Relaxed point defects in Si18C20Al5N4P (Pm)

Each is one defect in a periodic cell, named by the atoms that it adds and removes. Nearby atoms may have rearranged, and its site needn't be the most stable one. Unless it was free, the lattice is the bulk crystal's, which may come from another functional.

Al in place of one C atom (Al21C79N16P4Si72, charge -1), loosely relaxed in r2SCAN:
192
Lattice="10.6781 -6.1667 0.0023 10.6781 6.1667 0.0023 -0.0074 0 15.1273" pbc="T T T"
Si 8.013 -4.613 0.013
Si 8.013 -1.553 0.013
Si 10.667 0 0.007
Si 21.346 0.001 0.009
Si 8.013 1.551 0.01
Si 13.353 1.553 0.009
Si 8.013 4.616 0.009
Si 13.353 4.614 0.01
C 13.38 -4.56 1.84
C 13.38 -1.605 1.84
C 5.271 -0.027 1.819
C 15.95 0.029 1.821
C 8.039 -4.559 1.877
C 5.365 -3.083 1.895
C 10.675 -3.082 1.85
C 8.039 -1.606 1.877
C 10.597 0 1.872
C 21.275 0.001 1.874
C 8.039 1.607 1.875
C 13.38 1.607 1.875
C 5.367 3.084 1.858
C 10.702 3.084 1.899
C 8.039 4.56 1.875
C 13.38 4.56 1.875
Si 12.437 -3.083 2.389
Si 15.139 -1.506 2.379
Si 4.461 1.507 2.377
Si 9.776 -4.621 2.463
Si 7.139 -3.083 2.477
Si 4.442 -1.545 2.458
Si 9.776 -1.544 2.463
Al 1.784 0.005 2.487
Al 7.116 -0.001 2.488
Al 12.462 -0.004 2.49
Al 17.795 0.002 2.49
Si 9.777 1.543 2.467
Si 15.12 1.546 2.461
Si 7.134 3.084 2.47
Si 12.478 3.084 2.476
Si 9.777 4.624 2.467
N 4.491 1.48 4.15
N 12.377 -3.083 4.17
N 15.169 -1.479 4.152
N 9.793 -4.621 4.279
N 7.111 -3.083 4.302
N 4.452 -1.542 4.272
N 9.793 -1.544 4.279
N 9.789 1.545 4.282
N 15.13 1.543 4.275
N 7.101 3.084 4.299
N 12.448 3.084 4.301
N 9.789 4.623 4.282
N 1.795 0.005 4.396
N 7.126 0 4.393
N 12.473 -0.004 4.398
N 17.804 0 4.395
Al 14.24 -3.083 4.531
Al 11.589 -4.627 4.971
Al 8.9 -3.083 4.954
Al 6.226 -1.525 4.963
Al 11.589 -1.539 4.971
Al 16.888 -1.532 4.97
Al 3.572 0.021 4.964
Al 8.902 -0.002 4.961
Al 14.249 -0.021 4.966
Al 19.579 0.002 4.963
Al 6.209 1.532 4.968
Al 11.569 1.523 4.968
Al 16.904 1.525 4.966
Al 8.888 3.084 4.957
Al 14.237 3.084 4.951
Al 11.569 4.644 4.968
Al 14.204 -3.082 6.762
C 8.87 -3.083 6.95
C 14.203 3.084 6.943
C 11.462 -4.722 7.002
C 6.2 -1.502 6.989
C 11.461 -1.444 7.003
C 16.946 -1.439 7.001
C 3.644 -0.088 6.992
C 8.959 0.01 6.983
C 19.637 -0.009 6.986
C 14.322 0.089 6.995
C 6.268 1.439 6.999
C 11.53 1.499 6.991
C 16.878 1.502 6.991
C 8.864 3.084 6.953
C 11.531 4.669 6.991
Si 8.014 -4.626 7.582
Si 10.641 -3.084 7.601
Si 8.014 -1.541 7.581
Si 18.707 -1.521 7.591
P 5.343 -0.011 7.584
P 10.637 0.015 7.576
P 16.021 0.011 7.586
P 21.315 -0.014 7.578
Si 8.029 1.521 7.589
Si 13.361 1.567 7.588
Si 10.634 3.084 7.588
Si 15.971 3.083 7.587
Si 13.36 4.6 7.588
Si 13.241 -1.347 7.655
Si 2.565 1.348 7.652
Si 5.514 3.083 7.661
C 5.332 0.001 9.429
C 10.661 0.008 9.423
C 16.01 -0.001 9.432
C 10.661 6.159 9.423
C 8.003 -4.624 9.477
C 10.67 -3.084 9.49
C 8.003 -1.542 9.476
C 13.32 -1.501 9.533
C 2.642 1.5 9.531
C 8.01 1.54 9.482
C 13.338 1.55 9.481
C 5.374 3.083 9.539
C 10.662 3.083 9.479
C 16.001 3.083 9.48
C 8.01 4.626 9.482
C 13.337 4.616 9.481
Si 11.557 -4.628 10.112
Si 8.893 -3.083 10.107
Si 14.231 -3.083 10.067
Si 6.227 -1.551 10.092
Si 11.556 -1.538 10.112
Si 16.921 -1.547 10.117
Si 3.537 -0.016 10.116
Si 8.879 0.001 10.101
Si 14.215 0.016 10.119
Si 19.557 -0.001 10.103
Si 6.243 1.547 10.114
Si 11.562 1.553 10.092
Si 16.905 1.551 10.094
Si 8.892 3.083 10.108
Si 14.227 3.083 10.109
Si 11.563 4.614 10.092
C 11.547 -4.635 11.983
C 8.887 -3.083 11.983
C 14.228 -3.083 11.963
C 6.22 -1.537 11.971
C 11.547 -1.532 11.983
C 16.904 -1.526 11.986
C 3.562 -0.011 11.987
C 8.897 0 11.976
C 14.24 0.011 11.989
C 19.575 0.001 11.979
C 6.226 1.526 11.984
C 11.556 1.537 11.971
C 16.898 1.537 11.973
C 8.891 3.083 11.983
C 14.227 3.083 11.98
C 11.556 4.63 11.971
Si 9.776 -4.625 12.614
Si 7.109 -3.083 12.605
Si 12.448 -3.083 12.592
Si 4.443 -1.549 12.61
Si 9.776 -1.541 12.614
Si 15.12 -1.543 12.6
Si 1.773 -0.003 12.615
Si 7.118 -0.004 12.619
Si 12.451 0.004 12.617
Si 17.796 0.004 12.622
Si 4.442 1.544 12.598
Si 9.781 1.543 12.613
Si 15.121 1.55 12.613
Si 7.112 3.084 12.604
Si 12.447 3.084 12.605
Si 9.781 4.624 12.613
C 9.777 -4.626 14.48
C 7.108 -3.083 14.479
C 12.442 -3.083 14.461
C 4.442 -1.553 14.475
C 9.776 -1.54 14.48
C 15.124 -1.541 14.469
C 1.772 -0.004 14.496
C 7.12 -0.004 14.497
C 12.45 0.004 14.498
C 17.798 0.004 14.499
C 4.446 1.541 14.467
C 9.783 1.544 14.487
C 15.12 1.554 14.477
C 7.113 3.083 14.472
C 12.446 3.084 14.478
C 9.783 4.623 14.487
Si 13.344 -4.617 15.111
Si 5.338 -3.083 15.122
Si 10.662 -3.083 15.097
Si 13.344 -1.549 15.111
Si 5.328 -0.014 15.103
Si 16.006 0.014 15.105
Si 5.341 3.084 15.095
Si 10.676 3.084 15.124

Si in place of one N atom (Al20C80N15P4Si73, charge +1), loosely relaxed in r2SCAN:
192
Lattice="10.6781 -6.1667 0.0023 10.6781 6.1667 0.0023 -0.0074 0 15.1273" pbc="T T T"
Si 7.981 -4.593 0.006
Si 5.334 -3.074 0.015
Si 2.666 -1.539 0.023
Si 8.005 -1.539 0.022
Si 13.351 -1.51 0.01
Si 18.666 -1.545 0.017
Si 5.329 0.022 0.03
Si 10.661 0.014 0.018
Si 15.999 0.015 0.015
Si 8.005 1.564 0.026
Si 13.351 1.57 0.03
Si 10.662 3.093 0.019
Al 1.655 0.202 1.712
C 13.438 -4.435 1.792
C 21.129 0.011 1.783
C 8.002 -4.539 1.865
C 5.341 -3.061 1.911
C 10.7 -3.082 1.888
C 16.043 -3.063 1.9
C 8.036 -1.598 1.888
C 13.377 -1.561 1.87
C 5.251 0.016 1.895
C 10.593 0.008 1.884
C 15.926 0.018 1.877
C 8.032 1.615 1.891
C 13.377 1.653 1.887
C 10.687 3.093 1.923
C 8.018 4.564 1.875
C 2.634 -1.499 2.153
Si 9.73 -4.603 2.448
Si 7.128 -3.069 2.488
Si 12.481 -3.032 2.462
Si 9.776 -1.54 2.472
Si 15.114 -1.527 2.471
Al 7.124 0.007 2.512
Al 12.455 0.025 2.505
Al 17.785 0.009 2.496
Si 9.764 1.539 2.486
Si 4.46 1.571 2.483
Si 15.113 1.556 2.487
Si 7.13 3.092 2.484
Si 9.741 4.615 2.481
Si 4.49 -1.52 2.554
Si 12.428 3.054 2.567
Si 1.987 -0.345 3.915
N 9.76 -4.634 4.253
N 7.148 -3.111 4.309
N 12.47 -3.066 4.276
N 4.616 -1.624 4.331
N 9.801 -1.564 4.289
N 15.133 -1.541 4.283
N 9.782 1.516 4.302
N 15.133 1.536 4.294
N 4.546 1.59 4.292
N 7.107 3.084 4.307
N 9.701 4.562 4.29
N 7.154 -0.008 4.422
N 12.476 -0.05 4.407
N 17.801 -0.003 4.402
N 12.434 2.9 4.354
Al 11.553 -4.621 4.846
Al 8.911 -3.105 4.958
Al 14.252 -3.088 4.953
Al 6.331 -1.569 5.012
Al 11.576 -1.553 4.972
Al 16.905 -1.528 4.967
Al 8.92 -0.027 4.983
Al 14.248 -0.007 4.969
Al 19.577 -0.02 4.961
Al 11.548 1.418 5.01
Al 6.284 1.539 4.984
Al 16.909 1.521 4.971
Al 8.856 3.039 4.967
Al 14.237 3.076 4.98
Al 3.869 -0.017 5.051
Al 11.427 4.37 5.052
C 11.564 -4.717 6.93
C 14.217 -3.093 6.948
C 8.881 -3.098 6.952
C 6.224 -1.504 7.024
C 11.546 -1.51 6.996
C 16.881 -1.501 6.992
C 3.674 -0.012 7.031
C 8.982 -0.017 7.004
C 14.314 -0.006 6.994
C 19.653 -0.014 6.985
C 6.214 1.481 7.008
C 11.536 1.467 7.021
C 16.882 1.488 6.997
C 8.875 3.065 6.962
C 14.215 3.076 6.968
C 11.529 4.633 7.03
Si 10.654 -3.107 7.578
Si 15.985 -3.091 7.598
Si 2.685 -1.552 7.592
Si 8.034 -1.556 7.612
Si 13.364 -1.551 7.591
P 5.367 -0.01 7.619
P 10.682 -0.021 7.603
P 16.021 -0.006 7.583
Si 2.694 1.526 7.575
Si 8.027 1.525 7.606
Si 13.36 1.532 7.604
Si 18.7 1.529 7.591
Si 10.634 3.053 7.632
Si 15.985 3.076 7.61
Si 8.019 4.614 7.59
P 10.681 6.142 7.566
C -0.002 -0.002 9.414
C 10.675 -0.007 9.441
C 16.014 -0.002 9.427
C 10.674 -3.097 9.476
C 2.667 -1.543 9.488
C 8.008 -1.547 9.497
C 13.347 -1.544 9.481
C 5.346 -0.003 9.452
C 2.667 1.539 9.473
C 8.009 1.536 9.489
C 13.344 1.542 9.495
C 18.682 1.539 9.48
C 5.332 3.079 9.483
C 10.665 3.075 9.511
C 16.006 3.082 9.499
C 8.006 4.618 9.479
Si 11.573 -4.623 10.094
Si 8.894 -3.087 10.107
Si 14.235 -3.084 10.106
Si 6.231 -1.554 10.116
Si 11.571 -1.555 10.093
Si 16.908 -1.552 10.098
Si 3.54 -0.001 10.108
Si 8.883 -0.003 10.115
Si 14.222 -0.001 10.106
Si 19.558 -0.002 10.095
Si 11.571 1.548 10.116
Si 16.908 1.549 10.102
Si 6.237 1.551 10.104
Si 8.889 3.078 10.118
Si 14.231 3.084 10.124
Si 11.571 4.618 10.103
C 11.554 -4.621 11.982
C 8.881 -3.07 11.978
C 14.228 -3.075 11.981
C 6.208 -1.526 11.997
C 11.552 -1.52 11.968
C 16.895 -1.53 11.976
C 3.548 0.011 12.001
C 8.894 0.009 11.993
C 14.235 0.008 11.986
C 19.571 0.005 11.974
C 6.223 1.542 11.974
C 11.557 1.55 11.998
C 16.893 1.541 11.98
C 8.882 3.084 11.985
C 14.223 3.093 12.005
C 11.555 4.648 11.995
Si 9.765 -4.605 12.591
Si 7.101 -3.074 12.611
Si 12.443 -3.058 12.587
Si 4.429 -1.534 12.631
Si 9.777 -1.533 12.615
Si 15.121 -1.534 12.615
Si 1.765 0.019 12.635
Si 7.11 0.011 12.632
Si 12.452 0.013 12.626
Si 17.786 0.006 12.62
Si 15.119 1.55 12.623
Si 4.454 1.557 12.6
Si 9.776 1.552 12.626
Si 7.105 3.091 12.61
Si 12.446 3.101 12.625
Si 9.765 4.621 12.599
C 9.746 -4.584 14.454
C 7.087 -3.061 14.484
C 12.435 -3.032 14.451
C 4.42 -1.524 14.534
C 9.774 -1.528 14.49
C 15.118 -1.529 14.488
C 7.104 0.012 14.519
C 12.445 0.03 14.511
C 17.782 0.012 14.505
C 4.469 1.564 14.465
C 9.775 1.558 14.501
C 15.113 1.561 14.497
C 7.103 3.092 14.482
C 12.437 3.115 14.526
C 9.753 4.609 14.463
C 1.745 0.049 14.594
Si 13.405 -4.482 15.074
Si 10.665 -3.063 15.111
Si 16.021 -3.059 15.129
Si 21.191 0.014 15.068

Si in place of one N atom (Al20C80N15P4Si73, charge +3), loosely relaxed in r2SCAN:
192
Lattice="10.6781 -6.1667 0.0023 10.6781 6.1667 0.0023 -0.0074 0 15.1273" pbc="T T T"
Si 16.016 -3.072 0.003
Si 8.002 -1.551 0.016
Si 13.345 -1.543 0.02
Si 5.34 0 0.031
Si 10.655 0 0.01
Si 15.984 0 0.008
Si 13.345 1.542 0.02
Si 8.002 1.551 0.016
Si 16.016 3.072 0.003
Al 1.534 0.003 1.397
C 21.068 0 1.732
C 7.986 -4.55 1.858
C 5.341 -3.078 1.901
C 10.685 -3.101 1.895
C 8.036 -1.61 1.883
C 13.365 -1.644 1.888
C 5.268 0 1.9
C 10.592 0 1.875
C 15.9 0 1.872
C 8.037 1.61 1.883
C 13.366 1.644 1.888
C 5.341 3.078 1.901
C 10.685 3.101 1.896
C 7.986 4.55 1.858
C 2.659 -1.504 2.056
C 2.659 1.506 2.056
Si 9.709 -4.61 2.435
Si 9.708 4.609 2.436
Si 7.126 -3.077 2.482
Si 12.433 -3.078 2.52
Si 4.511 -1.541 2.534
Si 9.772 -1.54 2.471
Si 15.106 -1.545 2.483
Al 7.147 0 2.513
Al 12.45 0 2.497
Al 17.763 0 2.485
Si 4.51 1.541 2.534
Si 9.773 1.54 2.471
Si 15.106 1.545 2.483
Si 7.126 3.076 2.482
Si 12.434 3.077 2.52
Si 2.309 -0.005 3.468
N 9.757 -4.638 4.246
N 9.754 4.636 4.247
N 7.148 -3.11 4.3
N 12.46 -3.116 4.328
N 4.608 -1.631 4.328
N 9.814 -1.554 4.285
N 15.125 -1.54 4.288
N 15.126 1.539 4.288
N 4.607 1.63 4.328
N 9.814 1.553 4.285
N 7.146 3.109 4.299
N 12.462 3.115 4.327
N 7.174 -0.001 4.421
N 12.478 0 4.402
N 17.788 0 4.389
Al 11.466 -4.589 4.97
Al 8.906 -3.083 4.955
Al 14.272 -3.075 4.989
Al 6.349 -1.565 5.008
Al 11.578 -1.517 4.99
Al 16.906 -1.525 4.97
Al 3.965 0 5.043
Al 8.95 -0.001 4.978
Al 14.252 0 4.978
Al 19.546 -0.001 4.96
Al 11.578 1.517 4.99
Al 16.906 1.524 4.97
Al 6.348 1.564 5.008
Al 8.905 3.082 4.955
Al 14.272 3.074 4.989
Al 11.465 4.591 4.968
C 8.885 -3.085 6.945
C 8.885 3.085 6.945
C 11.559 -4.696 6.963
C 14.221 -3.084 6.962
C 6.226 -1.494 7.012
C 11.554 -1.493 6.999
C 16.884 -1.495 6.988
C 3.671 0 7.002
C 8.994 0 6.995
C 14.318 0 6.994
C 19.656 0 6.977
C 6.226 1.493 7.012
C 11.554 1.493 6.999
C 16.884 1.494 6.989
C 14.222 3.084 6.963
C 11.559 4.696 6.963
Si 8.02 -4.625 7.585
Si 10.65 -3.077 7.59
Si 15.993 -3.082 7.606
Si 2.7 -1.54 7.584
Si 8.039 -1.539 7.602
Si 13.369 -1.54 7.602
P -0.002 -0.001 7.574
P 5.378 0 7.612
P 10.692 0 7.593
P 16.024 -0.001 7.583
Si 2.701 1.539 7.584
Si 8.039 1.538 7.602
Si 13.369 1.54 7.602
Si 10.65 3.076 7.59
Si 15.993 3.081 7.606
Si 8.019 4.624 7.585
C -0.005 -0.001 9.41
C 5.342 -0.001 9.44
C 10.681 0 9.433
C 16.015 -0.001 9.424
C 8.004 -4.622 9.471
C 5.33 -3.081 9.487
C 10.672 -3.089 9.478
C 2.666 -1.54 9.474
C 8.01 -1.54 9.483
C 13.348 -1.544 9.488
C 2.666 1.538 9.473
C 8.01 1.539 9.483
C 13.348 1.543 9.488
C 5.33 3.08 9.487
C 10.673 3.088 9.478
C 8.003 4.621 9.471
Si 11.571 -4.619 10.086
Si 8.889 -3.081 10.098
Si 14.234 -3.084 10.11
Si 6.234 -1.553 10.101
Si 11.574 -1.553 10.098
Si 16.906 -1.551 10.094
Si 3.541 -0.001 10.098
Si 8.885 0 10.106
Si 14.224 0 10.104
Si 19.55 -0.001 10.085
Si 6.234 1.552 10.101
Si 11.575 1.552 10.099
Si 16.906 1.55 10.094
Si 8.889 3.08 10.097
Si 14.234 3.083 10.11
Si 11.571 4.617 10.087
C 11.545 -4.632 11.978
C 8.873 -3.07 11.966
C 14.222 -3.088 11.991
C 6.209 -1.531 11.98
C 11.552 -1.537 11.983
C 16.889 -1.538 11.973
C 3.539 -0.001 11.996
C 8.891 -0.001 11.985
C 14.232 -0.001 11.985
C 19.562 -0.001 11.964
C 6.21 1.53 11.98
C 11.552 1.536 11.984
C 16.889 1.537 11.973
C 8.873 3.069 11.965
C 14.222 3.087 11.991
C 11.544 4.63 11.979
Si 9.747 -4.605 12.566
Si 7.095 -3.081 12.598
Si 12.443 -3.081 12.594
Si 4.438 -1.545 12.603
Si 9.771 -1.542 12.611
Si 15.115 -1.542 12.613
Si 1.75 -0.001 12.592
Si 7.109 0 12.624
Si 12.451 -0.001 12.623
Si 17.775 0 12.61
Si 4.438 1.544 12.602
Si 9.771 1.541 12.61
Si 15.115 1.541 12.613
Si 7.095 3.08 12.598
Si 12.443 3.081 12.595
Si 9.747 4.605 12.566
C 9.717 -4.578 14.429
C 9.717 4.576 14.429
C 7.082 -3.07 14.474
C 12.432 -3.083 14.497
C 4.441 -1.54 14.507
C 9.771 -1.544 14.489
C 15.105 -1.549 14.492
C 7.102 0 14.514
C 12.442 -0.001 14.517
C 17.767 -0.001 14.498
C 4.442 1.539 14.506
C 9.771 1.543 14.489
C 15.105 1.548 14.493
C 7.082 3.069 14.474
C 12.433 3.083 14.498
C 1.722 0 14.554
Si 21.07 -0.001 15.003
Si 13.376 -4.559 15.07
Si 10.646 -3.077 15.118
Si 18.625 -1.567 15.126
Si 18.626 1.566 15.126
Si 10.646 3.077 15.119
Si 13.376 4.559 15.073

Si in place of one N atom (Al20C80N15P4Si73, charge +5), loosely relaxed in r2SCAN:
192
Lattice="10.6781 -6.1667 0.0023 10.6781 6.1667 0.0023 -0.0074 0 15.1273" pbc="T T T"
Si 7.982 -4.611 0.011
Si 8.013 -1.551 0.015
Si 18.659 -1.556 0.013
Si 13.364 -1.525 0.012
Si 5.354 0 0.011
Si 10.665 0 0.012
Si 16.005 0 0.013
Si 13.363 1.525 0.012
Si 8.013 1.551 0.015
Al 1.772 -0.002 1.138
C 8.05 -4.572 1.877
C 5.352 -3.079 1.902
C 10.7 -3.08 1.903
C 8.038 -1.61 1.882
C 13.383 -1.636 1.878
C 5.253 0 1.875
C 10.6 0 1.879
C 15.928 0.001 1.88
C 8.038 1.61 1.882
C 13.383 1.637 1.879
C 5.352 3.08 1.901
C 10.699 3.08 1.904
C 8.05 4.573 1.878
C 2.643 -1.514 2.031
C 0.021 0.001 2.005
C 2.641 1.511 2.033
Si 9.765 -4.577 2.491
Si 7.143 -3.081 2.482
Si 12.441 -3.053 2.51
Si 4.486 -1.536 2.495
Si 9.769 -1.528 2.476
Si 15.12 -1.541 2.484
Al 7.134 0 2.5
Al 12.458 0 2.493
Al 17.787 0 2.508
Si 4.485 1.536 2.495
Si 9.768 1.528 2.476
Si 15.12 1.542 2.484
Si 7.143 3.081 2.482
Si 12.44 3.053 2.51
Si 9.765 4.577 2.491
Si 1.812 0.002 3.235
N 9.774 -4.62 4.295
N 7.102 -3.092 4.301
N 12.448 -3.072 4.321
N 4.458 -1.554 4.3
N 9.79 -1.544 4.288
N 15.127 -1.545 4.289
N 9.79 1.544 4.289
N 15.127 1.545 4.29
N 4.459 1.554 4.298
N 7.102 3.092 4.301
N 12.448 3.072 4.323
N 9.774 4.619 4.296
N 7.126 0 4.405
N 12.48 -0.001 4.394
N 17.804 0 4.406
Al 8.861 -3.05 4.977
Al 14.246 -3.059 4.989
Al 6.273 -1.541 4.996
Al 11.555 -1.483 4.991
Al 16.901 -1.52 4.985
Al 8.903 -0.001 4.981
Al 14.25 0 4.981
Al 19.555 0 4.997
Al 6.272 1.54 4.995
Al 11.555 1.481 4.991
Al 16.901 1.52 4.985
Al 8.86 3.049 4.977
Al 14.245 3.058 4.99
Al 11.429 -4.414 5.093
Al 3.828 0 5.091
Al 11.427 4.411 5.094
C 11.55 -4.688 7.011
C 8.871 -3.084 6.954
C 14.209 -3.084 6.96
C 6.201 -1.495 7
C 11.54 -1.491 6.997
C 16.878 -1.494 6.996
C 3.629 0 7.023
C 8.973 0 6.993
C 14.313 0 6.993
C 19.652 0 6.997
C 6.201 1.494 6.999
C 11.54 1.49 6.997
C 16.878 1.493 6.997
C 8.871 3.083 6.955
C 14.209 3.083 6.961
C 11.551 4.687 7.011
Si 8.01 -4.625 7.6
Si 10.628 -3.059 7.614
Si 15.982 -3.078 7.608
Si 2.689 -1.554 7.611
Si 8.021 -1.538 7.602
Si 13.36 -1.535 7.602
P 5.365 -0.001 7.605
P 10.674 -0.001 7.592
P 16.017 -0.001 7.591
P 21.341 0 7.602
Si 8.021 1.536 7.602
Si 13.36 1.534 7.602
Si 2.689 1.553 7.611
Si 10.628 3.058 7.615
Si 15.982 3.076 7.609
Si 8.01 4.624 7.6
C -0.005 -0.001 9.421
C 5.34 -0.001 9.43
C 10.671 -0.001 9.426
C 16.013 -0.001 9.428
C 8.004 -4.624 9.484
C 10.666 -3.082 9.487
C 16.007 -3.084 9.489
C 8.006 -1.543 9.485
C 13.343 -1.542 9.485
C 2.666 1.543 9.485
C 8.006 1.541 9.485
C 13.343 1.54 9.486
C 10.666 3.08 9.486
C 16.006 3.082 9.49
C 8.004 4.622 9.483
C 13.344 4.622 9.488
Si 11.567 -4.611 10.081
Si 8.886 -3.083 10.109
Si 14.235 -3.077 10.107
Si 6.235 -1.558 10.095
Si 11.57 -1.545 10.094
Si 16.906 -1.549 10.1
Si 3.549 -0.001 10.085
Si 8.881 -0.001 10.105
Si 14.223 -0.001 10.103
Si 19.551 -0.001 10.097
Si 11.57 1.543 10.094
Si 16.906 1.548 10.1
Si 6.234 1.556 10.095
Si 8.887 3.081 10.108
Si 14.235 3.075 10.108
Si 11.566 4.61 10.081
C 11.554 -4.626 11.966
C 8.887 -3.077 11.986
C 14.23 -3.081 11.987
C 6.226 -1.535 11.975
C 11.554 -1.529 11.975
C 16.898 -1.536 11.979
C 3.568 -0.001 11.972
C 8.898 -0.001 11.986
C 14.237 0 11.984
C 19.574 -0.001 11.981
C 6.226 1.534 11.976
C 11.554 1.528 11.974
C 16.898 1.535 11.98
C 8.887 3.076 11.985
C 14.229 3.081 11.988
C 11.554 4.625 11.967
Si 1.776 0 12.508
Si 9.767 -4.614 12.573
Si 7.107 -3.087 12.603
Si 12.447 -3.065 12.566
Si 4.459 -1.552 12.574
Si 9.779 -1.539 12.611
Si 15.125 -1.537 12.61
Si 7.119 -0.001 12.618
Si 12.458 0 12.617
Si 17.785 -0.001 12.617
Si 9.78 1.538 12.611
Si 15.125 1.536 12.611
Si 4.459 1.552 12.573
Si 7.108 3.087 12.603
Si 12.446 3.064 12.566
Si 9.767 4.613 12.573
C 1.773 0.001 14.424
C 9.758 -4.595 14.478
C 7.108 -3.082 14.484
C 12.433 -3.049 14.469
C 4.476 -1.553 14.48
C 9.78 -1.542 14.491
C 15.122 -1.543 14.492
C 7.114 0 14.51
C 12.45 -0.001 14.513
C 17.789 0 14.511
C 9.781 1.542 14.491
C 15.122 1.543 14.492
C 4.478 1.553 14.48
C 12.433 3.049 14.47
C 7.108 3.081 14.484
C 9.757 4.594 14.478
Si 13.419 -4.481 14.958
Si 21.186 -0.001 14.956
Si 13.417 4.483 14.961
Si 10.661 -3.059 15.128
Si 16.034 -3.057 15.126
Si 10.661 3.059 15.128
Si 16.034 3.058 15.126

Si in place of one N atom (Al20C80N15P4Si73, charge -1), loosely relaxed in r2SCAN:
192
Lattice="10.6781 -6.1667 0.0023 10.6781 6.1667 0.0023 -0.0074 0 15.1273" pbc="T T T"
Si 8.012 -4.614 0.008
Si 8.012 -1.553 0.008
Si 5.33 -0.001 0.003
Si 10.671 -0.002 0.006
Si 16.008 0.001 0.006
Si 21.349 0.002 0.008
Si 8.014 1.55 0.017
Si 13.353 1.551 0.013
Si 10.685 3.083 0.002
Si 8.014 4.616 0.017
Si 13.353 4.615 0.013
C 10.66 -3.083 1.828
C 13.405 -1.573 1.802
C 2.727 1.574 1.799
C 8.034 -4.56 1.867
C 5.362 -3.083 1.897
C 8.034 -1.606 1.867
C 5.261 -0.003 1.862
C 10.598 0 1.871
C 15.939 0.004 1.865
C 21.276 0.001 1.873
C 8.041 1.607 1.883
C 13.378 1.606 1.873
C 5.367 3.084 1.893
C 10.703 3.084 1.905
C 8.041 4.561 1.883
C 13.378 4.562 1.873
Si 12.479 -3.083 2.289
Si 9.773 -4.625 2.463
Si 7.14 -3.083 2.471
Si 4.437 -1.541 2.462
Si 9.773 -1.541 2.463
Si 15.12 -1.542 2.462
Al 1.782 0.011 2.498
Al 7.116 -0.005 2.489
Al 12.46 -0.011 2.5
Al 17.794 0.005 2.491
Si 4.442 1.543 2.459
Si 9.78 1.542 2.469
Si 15.115 1.541 2.464
Si 7.138 3.084 2.477
Si 12.482 3.084 2.473
Si 9.78 4.625 2.469
N 9.702 -4.687 4.272
N 7.112 -3.083 4.299
N 4.452 -1.545 4.278
N 9.702 -1.478 4.272
N 15.217 -1.5 4.274
N 4.539 1.501 4.271
N 15.13 1.545 4.281
N 9.781 1.557 4.293
N 7.118 3.084 4.31
N 12.452 3.083 4.3
N 9.781 4.611 4.293
Si 12.43 -3.083 4.414
N 1.783 -0.115 4.398
N 7.121 -0.005 4.4
N 17.799 0.006 4.402
N 12.461 0.115 4.401
Al 8.924 -3.083 4.937
Al 3.553 0.017 4.949
Al 14.235 3.083 4.944
Al 6.226 -1.532 4.955
Al 16.94 -1.51 4.969
Al 8.866 0.028 4.967
Al 14.231 -0.016 4.952
Al 19.545 -0.027 4.969
Al 6.262 1.511 4.967
Al 16.904 1.533 4.957
Al 11.557 1.583 4.976
Al 8.89 3.083 4.961
Al 11.557 4.584 4.976
Al 11.428 -4.883 5.074
Al 14.496 -3.083 5.06
Al 11.428 -1.284 5.074
C 8.873 -3.083 6.941
C 14.206 3.083 6.946
C 14.266 -3.083 7.044
C 6.2 -1.495 6.986
C 16.884 -1.495 7.001
C 3.632 0.001 6.982
C 8.97 0.01 7.001
C 14.311 -0.001 6.984
C 19.649 -0.009 7.003
C 6.206 1.496 6.999
C 11.528 1.505 7.01
C 16.879 1.495 6.988
C 8.867 3.083 6.959
C 11.528 4.662 7.009
C 11.514 -4.728 7.068
C 11.514 -1.438 7.068
Si 8.02 -4.626 7.585
Si 10.642 -3.083 7.585
Si 16.002 -3.084 7.646
Si 2.674 -1.541 7.586
Si 8.019 -1.541 7.585
Si 13.358 -1.539 7.591
P 5.339 0 7.575
P 10.667 0.02 7.631
P 16.017 0 7.577
Si 2.68 1.539 7.588
Si 8.015 1.541 7.601
Si 13.353 1.541 7.589
Si 10.635 3.083 7.612
Si 15.976 3.083 7.59
Si 8.015 4.626 7.601
P 10.667 6.146 7.63
C 5.334 0.001 9.42
C 16.013 -0.002 9.423
C 8.005 -4.626 9.478
C 10.665 -3.084 9.482
C 8.005 -1.541 9.478
C 13.342 -1.541 9.485
C 10.66 0.02 9.458
C 2.664 1.539 9.483
C 8.003 1.545 9.487
C 13.339 1.543 9.481
C 5.348 3.083 9.514
C 10.661 3.083 9.494
C 16.003 3.083 9.481
C 8.003 4.621 9.487
C 13.339 4.623 9.481
C 10.66 6.146 9.458
Si 11.565 -4.619 10.096
Si 8.894 -3.084 10.107
Si 14.234 -3.084 10.109
Si 6.229 -1.551 10.093
Si 16.913 -1.55 10.11
Si 11.565 -1.548 10.096
Si 3.54 0 10.098
Si 8.875 0.006 10.113
Si 14.218 -0.001 10.1
Si 19.553 -0.006 10.115
Si 6.235 1.55 10.107
Si 16.907 1.55 10.095
Si 11.564 1.558 10.111
Si 8.89 3.083 10.121
Si 14.229 3.083 10.111
Si 11.564 4.609 10.111
C 11.557 -4.634 11.97
C 8.889 -3.084 11.979
C 14.231 -3.084 11.98
C 6.22 -1.534 11.97
C 11.557 -1.533 11.97
C 16.904 -1.532 11.978
C 3.56 -0.002 11.973
C 8.893 0.003 11.982
C 14.238 0.002 11.975
C 19.571 -0.003 11.985
C 6.226 1.531 11.975
C 11.559 1.541 11.979
C 16.898 1.534 11.972
C 8.89 3.083 11.991
C 14.228 3.083 11.984
C 11.559 4.626 11.979
Si 9.78 -4.627 12.607
Si 7.109 -3.083 12.604
Si 12.449 -3.083 12.6
Si 4.443 -1.543 12.612
Si 9.78 -1.539 12.607
Si 15.127 -1.543 12.605
Si 1.773 -0.004 12.611
Si 7.115 0 12.625
Si 12.452 0.004 12.614
Si 17.793 0 12.628
Si 4.449 1.543 12.603
Si 9.782 1.543 12.62
Si 15.122 1.543 12.614
Si 7.111 3.083 12.613
Si 12.449 3.083 12.616
Si 9.782 4.623 12.62
C 9.778 -4.631 14.468
C 7.107 -3.083 14.472
C 12.446 -3.083 14.466
C 4.444 -1.545 14.481
C 9.778 -1.536 14.468
C 15.136 -1.543 14.464
C 1.772 -0.009 14.483
C 7.114 -0.001 14.505
C 12.45 0.008 14.485
C 17.792 0 14.507
C 4.457 1.543 14.462
C 9.784 1.545 14.491
C 15.122 1.545 14.483
C 7.111 3.083 14.484
C 12.448 3.083 14.484
C 9.784 4.622 14.491
Si 5.337 -3.083 15.123
Si 10.652 -3.083 15.09
Si 13.361 -1.533 15.098
Si 2.683 1.533 15.096
Si 5.336 3.083 15.117
